Relaxed point defects in TaNCl2 (P63/m)

Each is one defect in a periodic cell, named by the atoms that it adds and removes. Nearby atoms may have rearranged, and its site needn't be the most stable one. Unless it was free, the lattice is the bulk crystal's, which may come from another functional.

Ta in place of one N atom (Cl36N17Ta19, charge -2), loosely relaxed in r2SCAN+rVV10:
72
Lattice="0 0 11.8989 12.854 0 0 6.427 11.1319 0" pbc="T T T"
Ta 8.522 5.614 0.919
N 10.509 5.633 0.934
Cl 8.204 7.887 0.877
Cl 15.788 10.963 0.885
Ta 7.131 0.835 1.04
Cl 8.408 3.052 0.961
Cl 14.653 3.139 0.991
Ta 3.595 4.556 0.996
Cl 6.045 5.57 1.001
N 15.448 6.426 0.99
Ta 14.035 9.328 1.024
Cl 5.002 2.474 1.074
Cl 11.003 7.995 2.717
N 8.797 5.381 2.92
Ta 10.752 5.393 2.917
N 6.533 0.84 3.002
Cl 11.149 3.142 3
N 3.889 4.79 3.008
Cl 13.298 5.55 2.975
Ta 15.691 6.451 2.96
Cl 17.314 8.103 2.967
Cl 9.836 11.095 3.044
Ta 11.984 10.325 3.134
Cl 14.093 8.688 3.323
Cl 8.199 8.007 4.84
Cl 9.157 0.115 4.868
Cl 8.245 3.173 4.9
Cl 6.03 5.638 4.946
Ta 8.518 5.742 4.897
N 10.506 5.767 4.878
Ta 6.999 0.949 4.991
Cl 1.845 3.066 4.985
Ta 3.611 4.53 4.969
N 15.474 6.246 4.988
N 12.395 10.371 5.003
Cl 5.002 2.423 5.171
Cl 11.144 3.203 6.822
N 3.859 4.92 6.944
N 8.806 5.453 6.859
Ta 10.79 5.472 6.867
Cl 13.292 5.579 6.94
Cl 10.994 7.964 6.886
Cl 17.427 8.12 6.943
N 6.762 0.795 6.963
Ta 15.71 6.601 6.95
Cl 14.234 8.788 6.958
Cl 10.008 11.016 7.021
Ta 12.199 10.263 7.08
Cl 8.251 3.18 8.765
Cl 4.97 2.355 8.901
Cl 1.844 3.074 8.885
Ta 3.622 4.524 8.928
Cl 6.018 5.584 8.906
Ta 8.519 5.651 8.851
N 10.503 5.688 8.853
N 15.487 6.246 8.905
Cl 8.179 7.924 8.907
Cl 9.172 0.152 8.988
N 12.414 10.327 9.035
Ta 6.971 0.909 9.069
Cl 14.296 8.762 10.604
Cl 11.199 3.167 10.784
N 8.813 5.359 10.841
Ta 10.778 5.426 10.834
Cl 11.066 7.917 10.849
N 3.899 4.766 10.888
Cl 13.333 5.57 10.901
Ta 15.736 6.458 10.926
Cl 17.432 8.032 10.922
N 6.78 0.954 11.005
Ta 12.202 10.287 11.072
Cl 10.033 10.935 11.439

Ta in place of one N atom (Cl36N17Ta19, charge +3, atomic moments summing to 0.7 μB), loosely relaxed in r2SCAN+rVV10:
72
Lattice="0 0 11.8989 12.854 0 0 6.427 11.1319 0" pbc="T T T"
Cl 13.988 8.61 0.291
Cl 8.085 8.09 0.646
Cl 2.095 2.889 0.723
Cl 8.406 3.304 0.71
Ta 8.472 5.86 0.739
Ta 3.752 4.431 0.843
N 10.437 5.781 0.791
N 15.526 6.075 0.847
Cl 9.55 0.331 1.039
Cl 5.967 5.704 0.952
Ta 7.287 1.228 1.176
Cl 5.216 2.501 1.568
Cl 10.909 8.101 2.316
Ta 14.525 10.012 2.321
Cl 16.633 8.418 2.6
Cl 13.292 5.298 2.684
N 6.507 0.28 2.823
N 8.704 5.535 2.798
Ta 10.624 5.45 2.775
Ta 15.419 6.345 2.825
Cl 10.988 3.216 2.855
N 3.735 4.838 2.871
Cl 9.758 11.067 3.392
Ta 11.788 10.041 3.479
Cl 13.632 8.28 3.828
Cl 8.114 2.848 4.495
Cl 15.434 10.887 4.548
Cl 6.04 5.498 4.721
N 10.472 5.927 4.727
Ta 8.489 5.993 4.771
Cl 1.896 3.021 4.86
Ta 3.632 4.474 4.869
N 15.504 6.147 4.863
Cl 8.134 8.202 4.861
Cl 4.968 2.251 5.237
Ta 6.944 0.913 5.273
N 12.279 10.384 5.3
Cl 11.105 3.199 6.584
N 8.764 5.427 6.663
Ta 10.747 5.426 6.695
N 3.839 4.851 6.82
Cl 13.306 5.565 6.802
Ta 15.651 6.551 6.848
Cl 17.386 8.008 6.756
Cl 11.083 8.006 6.863
N 6.92 0.736 7.162
Cl 14.322 8.745 7.252
Ta 12.239 10.155 7.327
Cl 10.144 10.997 7.532
Cl 1.98 2.97 8.739
Cl 6.014 5.561 8.741
Ta 8.498 5.718 8.681
N 10.468 5.681 8.675
Cl 8.153 7.959 8.658
Cl 8.348 3.133 8.753
Ta 3.738 4.397 8.753
N 15.564 6.09 8.795
Cl 5.138 2.345 9.176
Cl 9.391 0.091 9.292
Ta 7.283 0.91 9.253
N 12.667 10.323 9.309
Cl 11.12 8.013 10.572
Cl 11.226 3.322 10.736
N 8.769 5.536 10.687
Ta 10.738 5.544 10.687
Cl 13.367 5.664 10.708
Cl 17.094 8.205 10.74
N 3.905 4.837 10.78
Ta 15.688 6.428 10.755
N 6.861 0.923 11.215
Ta 12.449 10.226 11.234
Cl 10.385 10.903 11.826

Ta in place of one N atom (Cl36N17Ta19, charge +1, atomic moments summing to 0.7 μB), loosely relaxed in r2SCAN+rVV10:
72
Lattice="0 0 11.8989 12.854 0 0 6.427 11.1319 0" pbc="T T T"
Ta 7.141 0.799 0.989
Cl 5.003 2.389 0.965
Cl 8.419 2.987 0.984
Cl 1.832 3.067 0.998
Ta 3.667 4.404 0.995
Cl 6.021 5.477 0.984
Ta 8.524 5.607 1.006
N 10.506 5.629 0.999
N 15.554 6.208 0.995
Cl 8.154 7.856 1.017
Ta 13.929 9.353 1.012
Cl 15.75 10.876 1.127
Cl 9.955 11.047 2.722
N 6.678 0.89 2.947
Cl 11.075 7.963 2.875
Cl 17.425 8.014 2.911
N 3.78 4.814 2.973
N 8.804 5.359 2.993
Ta 10.763 5.391 2.997
Cl 13.344 5.585 2.954
Ta 15.713 6.499 2.977
Ta 12.082 10.3 2.989
Cl 11.189 3.16 3.079
Cl 14.29 8.741 3.314
Cl 9.233 0.144 4.908
Ta 7.091 0.946 4.895
Cl 8.158 7.975 4.888
N 12.485 10.366 4.924
Cl 4.977 2.393 4.964
Cl 1.842 3.096 5.002
Cl 8.248 3.184 5.046
Ta 3.651 4.472 5.002
Cl 5.986 5.585 4.963
Ta 8.514 5.729 4.969
N 10.494 5.748 4.967
N 15.557 6.212 4.964
N 6.739 0.84 6.935
N 3.77 4.891 6.943
Cl 13.313 5.611 6.936
Ta 15.63 6.631 6.941
Cl 17.404 8.051 6.947
Ta 12.156 10.304 6.878
Cl 10.01 11.083 6.885
Cl 11.145 3.247 6.971
N 8.791 5.491 6.963
Ta 10.763 5.494 6.956
Cl 11.011 8.012 6.96
Cl 14.271 8.785 6.963
Ta 7.084 0.976 8.928
Cl 4.974 2.407 8.856
Cl 1.837 3.097 8.885
Cl 8.236 3.175 8.883
Ta 3.642 4.481 8.878
Ta 8.519 5.773 8.94
N 15.544 6.214 8.92
N 12.439 10.398 8.9
Cl 9.205 0.122 8.993
Cl 5.99 5.596 8.952
N 10.497 5.783 8.954
Cl 8.168 8.014 9.013
Cl 14.188 8.748 10.621
Cl 11.164 3.145 10.804
Ta 11.978 10.342 10.755
Cl 3.44 0.012 10.937
N 6.61 0.83 10.908
N 3.771 4.819 10.911
N 8.798 5.365 10.91
Ta 10.753 5.369 10.911
Cl 13.321 5.591 10.935
Ta 15.694 6.489 10.913
Cl 17.363 8.05 10.96
Cl 11.068 8.043 11.15

Ta in place of one N atom (Cl36N17Ta19, charge +5, atomic moments summing to 0.7 μB), loosely relaxed in r2SCAN+rVV10:
72
Lattice="0 0 11.8989 12.854 0 0 6.427 11.1319 0" pbc="T T T"
Cl 13.875 8.803 0.369
Cl 8.334 3.298 0.604
Cl 8.141 8.095 0.639
Cl 2.145 2.905 0.747
N 10.465 5.734 0.747
Ta 8.491 5.869 0.704
Ta 3.783 4.456 0.859
N 15.516 6.083 0.86
Cl 5.993 5.719 0.953
Cl 9.652 0.378 1.108
Ta 7.336 1.206 1.198
Cl 5.258 2.463 1.641
Cl 10.941 8.077 2.353
Ta 14.693 10.08 2.437
N 12.824 11.031 2.399
Cl 16.689 8.42 2.6
Cl 13.289 5.317 2.721
Ta 10.647 5.364 2.734
Cl 10.998 3.14 2.769
N 8.727 5.51 2.752
Ta 15.421 6.367 2.83
N 3.755 4.879 2.881
Ta 11.744 9.977 3.526
Cl 9.776 11.067 3.497
Cl 13.675 8.339 3.915
Cl 8.046 2.842 4.273
Cl 15.455 10.967 4.634
Cl 6.045 5.524 4.737
N 10.485 5.795 4.714
Ta 8.498 5.927 4.735
Cl 8.177 8.139 4.795
Cl 1.979 3.003 4.854
Ta 3.653 4.517 4.877
N 15.489 6.161 4.876
N 12.388 10.598 5.281
Ta 7.027 1.057 5.509
Cl 5.048 2.34 5.486
Cl 11.024 3.036 6.587
Cl 11.069 8.094 6.645
Ta 10.742 5.256 6.662
N 8.762 5.381 6.659
N 3.847 4.906 6.839
Cl 13.24 5.547 6.787
Cl 17.309 8.068 6.788
Ta 15.63 6.564 6.86
N 7.03 0.716 7.325
Ta 12.142 10.105 7.25
Cl 14.212 8.733 7.372
Cl 10.111 11.07 7.448
N 10.502 5.691 8.632
Ta 8.528 5.841 8.641
Cl 8.226 8.063 8.597
Cl 2.074 2.934 8.743
Cl 6.068 5.564 8.723
Cl 8.375 3.082 8.828
Ta 3.743 4.447 8.772
N 15.523 6.087 8.815
N 12.518 10.447 9.223
Ta 7.311 1.012 9.333
Cl 9.342 0.041 9.422
Cl 5.226 2.38 9.405
Ta 10.753 5.417 10.648
N 8.792 5.536 10.635
Cl 11.07 8.029 10.581
Cl 11.201 3.213 10.685
N 3.919 4.888 10.795
Cl 13.317 5.706 10.756
Ta 15.669 6.452 10.779
Cl 17.041 8.238 10.768
Ta 12.143 10.15 11.018
N 6.893 0.58 11.346
Cl 10.165 11.086 11.511
